Relaxed structures from a DFT study of Ta(NH3)I3 adsorbed on N-terminated ε-TaN(10-11)

They can include metastable forms and reference structures, such as a clean host or a free molecule. Learned potentials proposed many of the starting structures, and made any amorphous part.

A slab (H3I3N49Ta49), relaxed in rev-vdW-DF2 with the first 56 atoms held:
104
Lattice="10.7408 0 0 0 10.4199 0 0 0 27.5" pbc="T T F"
N 3.712 1.023 6
N 9.083 3.628 6
N 3.712 6.233 6
N 9.083 8.838 6
Ta 5.541 0 6.553
Ta 0.17 2.605 6.553
Ta 5.541 5.21 6.553
Ta 0.17 7.815 6.553
Ta 2.224 0 6.961
N 7.594 0.559 6.961
Ta 7.594 2.605 6.961
N 2.224 3.164 6.961
Ta 2.224 5.21 6.961
N 7.594 5.769 6.961
Ta 7.594 7.815 6.961
N 2.224 8.374 6.961
Ta 9.648 0 7.369
Ta 4.277 2.605 7.369
Ta 9.648 5.21 7.369
Ta 4.277 7.815 7.369
N 0.735 1.023 7.922
N 6.106 3.628 7.922
N 0.735 6.233 7.922
N 6.106 8.838 7.922
N 5.292 1.023 8.447
N 10.662 3.628 8.447
N 5.292 6.233 8.447
N 10.662 8.838 8.447
Ta 7.12 0 9
Ta 1.75 2.605 9
Ta 7.12 5.21 9
Ta 1.75 7.815 9
Ta 3.803 0 9.408
N 9.174 0.559 9.408
Ta 9.174 2.605 9.408
N 3.803 3.164 9.408
Ta 3.803 5.21 9.408
N 9.174 5.769 9.408
Ta 9.174 7.815 9.408
N 3.803 8.374 9.408
Ta 0.486 0 9.816
Ta 5.857 2.605 9.816
Ta 0.486 5.21 9.816
Ta 5.857 7.815 9.816
N 2.315 1.023 10.369
N 7.685 3.628 10.369
N 2.315 6.233 10.369
N 7.685 8.838 10.369
N 6.872 1.023 10.894
N 1.501 3.628 10.894
N 6.872 6.233 10.894
N 1.501 8.838 10.894
Ta 8.7 0 11.447
Ta 3.33 2.605 11.447
Ta 8.7 5.21 11.447
Ta 3.33 7.815 11.447
N 0.02 0.582 11.802
Ta 5.396 5.187 11.844
Ta 0.016 2.619 11.856
N 5.392 3.142 11.853
N 0.022 5.766 11.862
Ta 0.025 7.811 11.867
N 5.367 8.361 11.859
Ta 5.385 10.407 11.86
Ta 7.455 2.609 12.28
Ta 2.076 5.208 12.273
Ta 7.416 7.802 12.267
Ta 2.073 10.404 12.277
N 3.887 1.007 12.802
N 9.265 3.637 12.818
N 3.919 6.222 12.798
N 9.233 8.82 12.769
N 3.077 3.6 13.342
N 8.431 6.229 13.343
N 8.421 1.001 13.36
N 3.061 8.794 13.446
Ta 10.268 0 13.794
Ta 4.998 2.573 13.907
Ta 10.356 5.252 13.936
Ta 4.992 7.756 13.936
N 1.556 0.592 14.269
Ta 1.487 2.627 14.298
N 7.028 3.167 14.309
Ta 6.902 5.161 14.251
N 1.656 5.836 14.313
Ta 1.469 7.826 14.298
N 6.995 8.361 14.347
Ta 6.858 10.392 14.251
Ta 3.743 5.172 14.59
Ta 9.083 7.901 14.596
Ta 3.611 0.051 14.727
Ta 9.153 2.603 14.681
N 5.411 0.954 15.127
N 0.009 3.68 15.139
N 5.417 6.077 15.141
N 10.729 8.918 15.331
Ta 0.67 0.235 16.142
I 4.24 8.544 16.784
I 2.751 2.04 16.961
I 9.234 1.634 17.483
H 1.8 8.924 18.011
H 0.167 8.659 18.108
N 0.882 9.395 18.059
H 0.851 9.918 18.939

A slab (H3I3N49Ta49), relaxed in rev-vdW-DF2 with the first 56 atoms held:
104
Lattice="10.7408 0 0 0 10.4199 0 0 0 27.5" pbc="T T F"
N 3.712 1.023 6
N 9.083 3.628 6
N 3.712 6.233 6
N 9.083 8.838 6
Ta 5.541 0 6.553
Ta 0.17 2.605 6.553
Ta 5.541 5.21 6.553
Ta 0.17 7.815 6.553
Ta 2.224 0 6.961
N 7.594 0.559 6.961
Ta 7.594 2.605 6.961
N 2.224 3.164 6.961
Ta 2.224 5.21 6.961
N 7.594 5.769 6.961
Ta 7.594 7.815 6.961
N 2.224 8.374 6.961
Ta 9.648 0 7.369
Ta 4.277 2.605 7.369
Ta 9.648 5.21 7.369
Ta 4.277 7.815 7.369
N 0.735 1.023 7.922
N 6.106 3.628 7.922
N 0.735 6.233 7.922
N 6.106 8.838 7.922
N 5.292 1.023 8.447
N 10.662 3.628 8.447
N 5.292 6.233 8.447
N 10.662 8.838 8.447
Ta 7.12 0 9
Ta 1.75 2.605 9
Ta 7.12 5.21 9
Ta 1.75 7.815 9
Ta 3.803 0 9.408
N 9.174 0.559 9.408
Ta 9.174 2.605 9.408
N 3.803 3.164 9.408
Ta 3.803 5.21 9.408
N 9.174 5.769 9.408
Ta 9.174 7.815 9.408
N 3.803 8.374 9.408
Ta 0.486 0 9.816
Ta 5.857 2.605 9.816
Ta 0.486 5.21 9.816
Ta 5.857 7.815 9.816
N 2.315 1.023 10.369
N 7.685 3.628 10.369
N 2.315 6.233 10.369
N 7.685 8.838 10.369
N 6.872 1.023 10.894
N 1.501 3.628 10.894
N 6.872 6.233 10.894
N 1.501 8.838 10.894
Ta 8.7 0 11.447
Ta 3.33 2.605 11.447
Ta 8.7 5.21 11.447
Ta 3.33 7.815 11.447
N 5.393 3.181 11.83
Ta 0.021 7.797 11.841
N 0.01 0.549 11.851
Ta 0.02 2.597 11.858
Ta 5.38 5.222 11.859
N 0.018 5.757 11.854
N 5.385 8.37 11.859
Ta 5.394 10.416 11.863
Ta 7.448 2.597 12.259
Ta 2.074 5.216 12.271
Ta 7.438 7.809 12.271
Ta 2.062 10.417 12.271
N 3.882 1.032 12.778
N 9.267 3.63 12.778
N 3.881 6.244 12.811
N 9.277 8.823 12.784
N 8.419 6.194 13.345
N 8.433 0.957 13.371
N 3.05 3.607 13.367
N 3.048 8.818 13.354
Ta 4.939 2.651 13.859
Ta 10.368 5.192 13.925
Ta 4.977 7.85 13.929
Ta 10.364 10.393 13.903
N 1.637 0.581 14.338
Ta 1.486 2.592 14.311
N 7.013 3.22 14.257
Ta 6.826 5.267 14.327
N 1.608 5.813 14.275
Ta 1.484 7.807 14.252
N 7.035 8.38 14.332
Ta 6.832 10.409 14.312
Ta 3.752 0.072 14.576
Ta 9.059 2.552 14.626
Ta 9.092 7.811 14.585
Ta 3.712 5.204 14.679
N 10.699 3.575 15.151
N 5.312 6.26 15.164
N 0.001 8.781 15.155
N 5.322 1.096 15.361
Ta 6.602 2.461 16.124
I 8.637 0.606 16.851
I 2.619 4.111 17.056
I 7.715 4.915 17.209
H 4.64 2.742 18.083
N 5.532 2.22 18.163
H 5.295 1.244 18.372
H 6.036 2.599 18.97

A slab (H3I3N49Ta49), relaxed in rev-vdW-DF2 with the first 56 atoms held:
104
Lattice="10.7408 0 0 0 10.4199 0 0 0 27.5" pbc="T T F"
N 3.712 1.023 6
N 9.083 3.628 6
N 3.712 6.233 6
N 9.083 8.838 6
Ta 5.541 0 6.553
Ta 0.17 2.605 6.553
Ta 5.541 5.21 6.553
Ta 0.17 7.815 6.553
Ta 2.224 0 6.961
N 7.594 0.559 6.961
Ta 7.594 2.605 6.961
N 2.224 3.164 6.961
Ta 2.224 5.21 6.961
N 7.594 5.769 6.961
Ta 7.594 7.815 6.961
N 2.224 8.374 6.961
Ta 9.648 0 7.369
Ta 4.277 2.605 7.369
Ta 9.648 5.21 7.369
Ta 4.277 7.815 7.369
N 0.735 1.023 7.922
N 6.106 3.628 7.922
N 0.735 6.233 7.922
N 6.106 8.838 7.922
N 5.292 1.023 8.447
N 10.662 3.628 8.447
N 5.292 6.233 8.447
N 10.662 8.838 8.447
Ta 7.12 0 9
Ta 1.75 2.605 9
Ta 7.12 5.21 9
Ta 1.75 7.815 9
Ta 3.803 0 9.408
N 9.174 0.559 9.408
Ta 9.174 2.605 9.408
N 3.803 3.164 9.408
Ta 3.803 5.21 9.408
N 9.174 5.769 9.408
Ta 9.174 7.815 9.408
N 3.803 8.374 9.408
Ta 0.486 0 9.816
Ta 5.857 2.605 9.816
Ta 0.486 5.21 9.816
Ta 5.857 7.815 9.816
N 2.315 1.023 10.369
N 7.685 3.628 10.369
N 2.315 6.233 10.369
N 7.685 8.838 10.369
N 6.872 1.023 10.894
N 1.501 3.628 10.894
N 6.872 6.233 10.894
N 1.501 8.838 10.894
Ta 8.7 0 11.447
Ta 3.33 2.605 11.447
Ta 8.7 5.21 11.447
Ta 3.33 7.815 11.447
N 5.389 3.182 11.815
Ta 5.381 5.212 11.848
Ta 0.02 7.801 11.847
N 0.011 0.553 11.852
Ta 0.015 2.598 11.865
N 0.021 5.76 11.861
N 5.378 8.361 11.857
Ta 5.395 10.401 11.862
Ta 7.437 2.606 12.275
Ta 2.073 5.215 12.273
Ta 7.434 7.808 12.261
Ta 2.071 10.414 12.27
N 3.895 1.015 12.801
N 9.268 3.635 12.805
N 3.89 6.237 12.807
N 9.269 8.83 12.783
N 8.425 6.216 13.315
N 8.427 0.987 13.362
N 3.038 3.606 13.362
N 3.046 8.818 13.361
Ta 10.343 0.002 13.919
Ta 4.937 2.605 13.871
Ta 10.358 5.214 13.936
Ta 4.969 7.801 13.935
Ta 6.874 5.221 14.236
N 1.606 0.577 14.297
Ta 1.493 2.575 14.292
N 6.976 3.222 14.298
N 1.609 5.816 14.293
Ta 1.486 7.816 14.268
N 6.998 8.354 14.326
Ta 6.899 10.36 14.28
Ta 9.092 7.835 14.587
Ta 3.676 0.022 14.652
Ta 9.101 2.604 14.654
Ta 3.705 5.197 14.662
N 5.411 0.969 15.2
N 10.733 3.571 15.155
N 5.396 6.171 15.165
N 10.729 8.798 15.163
Ta 5.015 2.475 16.492
I 7.964 1.291 17.011
H 5.815 5.125 17.079
I 2.808 4.193 17.195
H 7.178 4.194 17.203
N 6.171 4.215 17.424
I 3.403 0.357 17.517
H 6.095 4.205 18.448

A slab (H3I3N49Ta49), relaxed in rev-vdW-DF2 with the first 56 atoms held:
104
Lattice="10.7408 0 0 0 10.4199 0 0 0 27.5" pbc="T T F"
N 3.712 1.023 6
N 9.083 3.628 6
N 3.712 6.233 6
N 9.083 8.838 6
Ta 5.541 0 6.553
Ta 0.17 2.605 6.553
Ta 5.541 5.21 6.553
Ta 0.17 7.815 6.553
Ta 2.224 0 6.961
N 7.594 0.559 6.961
Ta 7.594 2.605 6.961
N 2.224 3.164 6.961
Ta 2.224 5.21 6.961
N 7.594 5.769 6.961
Ta 7.594 7.815 6.961
N 2.224 8.374 6.961
Ta 9.648 0 7.369
Ta 4.277 2.605 7.369
Ta 9.648 5.21 7.369
Ta 4.277 7.815 7.369
N 0.735 1.023 7.922
N 6.106 3.628 7.922
N 0.735 6.233 7.922
N 6.106 8.838 7.922
N 5.292 1.023 8.447
N 10.662 3.628 8.447
N 5.292 6.233 8.447
N 10.662 8.838 8.447
Ta 7.12 0 9
Ta 1.75 2.605 9
Ta 7.12 5.21 9
Ta 1.75 7.815 9
Ta 3.803 0 9.408
N 9.174 0.559 9.408
Ta 9.174 2.605 9.408
N 3.803 3.164 9.408
Ta 3.803 5.21 9.408
N 9.174 5.769 9.408
Ta 9.174 7.815 9.408
N 3.803 8.374 9.408
Ta 0.486 0 9.816
Ta 5.857 2.605 9.816
Ta 0.486 5.21 9.816
Ta 5.857 7.815 9.816
N 2.315 1.023 10.369
N 7.685 3.628 10.369
N 2.315 6.233 10.369
N 7.685 8.838 10.369
N 6.872 1.023 10.894
N 1.501 3.628 10.894
N 6.872 6.233 10.894
N 1.501 8.838 10.894
Ta 8.7 0 11.447
Ta 3.33 2.605 11.447
Ta 8.7 5.21 11.447
Ta 3.33 7.815 11.447
Ta 5.381 0.002 11.848
Ta 0.02 2.591 11.847
N 5.389 8.392 11.815
N 0.021 0.55 11.861
N 5.378 3.152 11.857
Ta 5.395 5.191 11.862
N 0.011 5.763 11.852
Ta 0.015 7.809 11.865
Ta 2.073 0.005 12.273
Ta 7.434 2.599 12.261
Ta 2.071 5.204 12.27
Ta 7.437 7.815 12.275
N 3.89 1.027 12.807
N 9.269 3.62 12.783
N 3.895 6.226 12.802
N 9.268 8.845 12.805
N 8.425 1.006 13.315
N 3.046 3.608 13.361
N 8.427 6.196 13.362
N 3.038 8.816 13.362
Ta 10.358 0.004 13.936
Ta 4.969 2.591 13.935
Ta 10.343 5.212 13.919
Ta 4.937 7.816 13.872
Ta 6.874 0.011 14.236
N 1.609 0.606 14.293
Ta 1.486 2.606 14.268
N 6.998 3.144 14.326
Ta 6.898 5.15 14.28
N 1.606 5.787 14.297
Ta 1.493 7.786 14.292
N 6.976 8.432 14.297
Ta 9.092 2.625 14.587
Ta 3.676 5.232 14.652
Ta 9.101 7.814 14.654
Ta 3.705 10.407 14.662
N 5.396 0.961 15.165
N 10.729 3.588 15.163
N 5.411 6.179 15.201
N 10.733 8.781 15.155
Ta 5.012 7.685 16.493
I 7.965 6.503 17.012
H 5.82 10.335 17.069
I 2.805 9.404 17.195
H 7.176 9.397 17.213
N 6.168 9.425 17.424
I 3.4 5.566 17.516
H 6.082 9.422 18.447

A slab (H3I3N49Ta49), relaxed in rev-vdW-DF2 with the first 56 atoms held:
104
Lattice="10.7408 0 0 0 10.4199 0 0 0 27.5" pbc="T T F"
N 3.712 1.023 6
N 9.083 3.628 6
N 3.712 6.233 6
N 9.083 8.838 6
Ta 5.541 0 6.553
Ta 0.17 2.605 6.553
Ta 5.541 5.21 6.553
Ta 0.17 7.815 6.553
Ta 2.224 0 6.961
N 7.594 0.559 6.961
Ta 7.594 2.605 6.961
N 2.224 3.164 6.961
Ta 2.224 5.21 6.961
N 7.594 5.769 6.961
Ta 7.594 7.815 6.961
N 2.224 8.374 6.961
Ta 9.648 0 7.369
Ta 4.277 2.605 7.369
Ta 9.648 5.21 7.369
Ta 4.277 7.815 7.369
N 0.735 1.023 7.922
N 6.106 3.628 7.922
N 0.735 6.233 7.922
N 6.106 8.838 7.922
N 5.292 1.023 8.447
N 10.662 3.628 8.447
N 5.292 6.233 8.447
N 10.662 8.838 8.447
Ta 7.12 0 9
Ta 1.75 2.605 9
Ta 7.12 5.21 9
Ta 1.75 7.815 9
Ta 3.803 0 9.408
N 9.174 0.559 9.408
Ta 9.174 2.605 9.408
N 3.803 3.164 9.408
Ta 3.803 5.21 9.408
N 9.174 5.769 9.408
Ta 9.174 7.815 9.408
N 3.803 8.374 9.408
Ta 0.486 0 9.816
Ta 5.857 2.605 9.816
Ta 0.486 5.21 9.816
Ta 5.857 7.815 9.816
N 2.315 1.023 10.369
N 7.685 3.628 10.369
N 2.315 6.233 10.369
N 7.685 8.838 10.369
N 6.872 1.023 10.894
N 1.501 3.628 10.894
N 6.872 6.233 10.894
N 1.501 8.838 10.894
Ta 8.7 0 11.447
Ta 3.33 2.605 11.447
Ta 8.7 5.21 11.447
Ta 3.33 7.815 11.447
Ta 0.026 7.79 11.845
N 0.006 0.55 11.856
Ta 0.011 2.597 11.863
N 5.381 3.159 11.866
Ta 5.389 5.205 11.854
N 0.016 5.747 11.861
N 5.386 8.372 11.852
Ta 5.393 10.413 11.856
Ta 2.058 -0.001 12.27
Ta 7.427 2.602 12.291
Ta 2.067 5.212 12.264
Ta 7.448 7.812 12.262
N 3.898 1.03 12.8
N 9.244 3.629 12.795
N 3.9 6.248 12.779
N 9.291 8.821 12.791
N 8.424 6.213 13.302
N 3.053 8.826 13.333
N 8.437 0.974 13.371
N 3.035 3.611 13.376
Ta 4.919 2.634 13.91
Ta 10.333 5.181 13.937
Ta 4.978 7.836 13.928
Ta 10.364 10.362 13.911
N 1.625 0.567 14.343
Ta 1.475 2.582 14.267
Ta 6.87 5.27 14.263
N 1.608 5.777 14.311
Ta 1.53 7.78 14.255
N 7.038 8.374 14.322
Ta 6.872 10.389 14.275
N 6.945 3.234 14.429
Ta 3.733 0.027 14.581
Ta 3.693 5.298 14.622
Ta 9.111 7.78 14.597
Ta 9.018 2.577 14.653
N 0.033 8.723 15.141
N 10.739 3.545 15.16
N 5.395 6.226 15.154
N 5.375 0.986 15.282
Ta 6.711 2.128 16.317
I 9.123 0.654 16.779
I 3.985 3.51 16.841
H 8.018 4.676 16.974
N 7.577 3.936 17.545
H 6.849 4.379 18.119
H 8.297 3.594 18.193
I 6.027 1.113 18.864
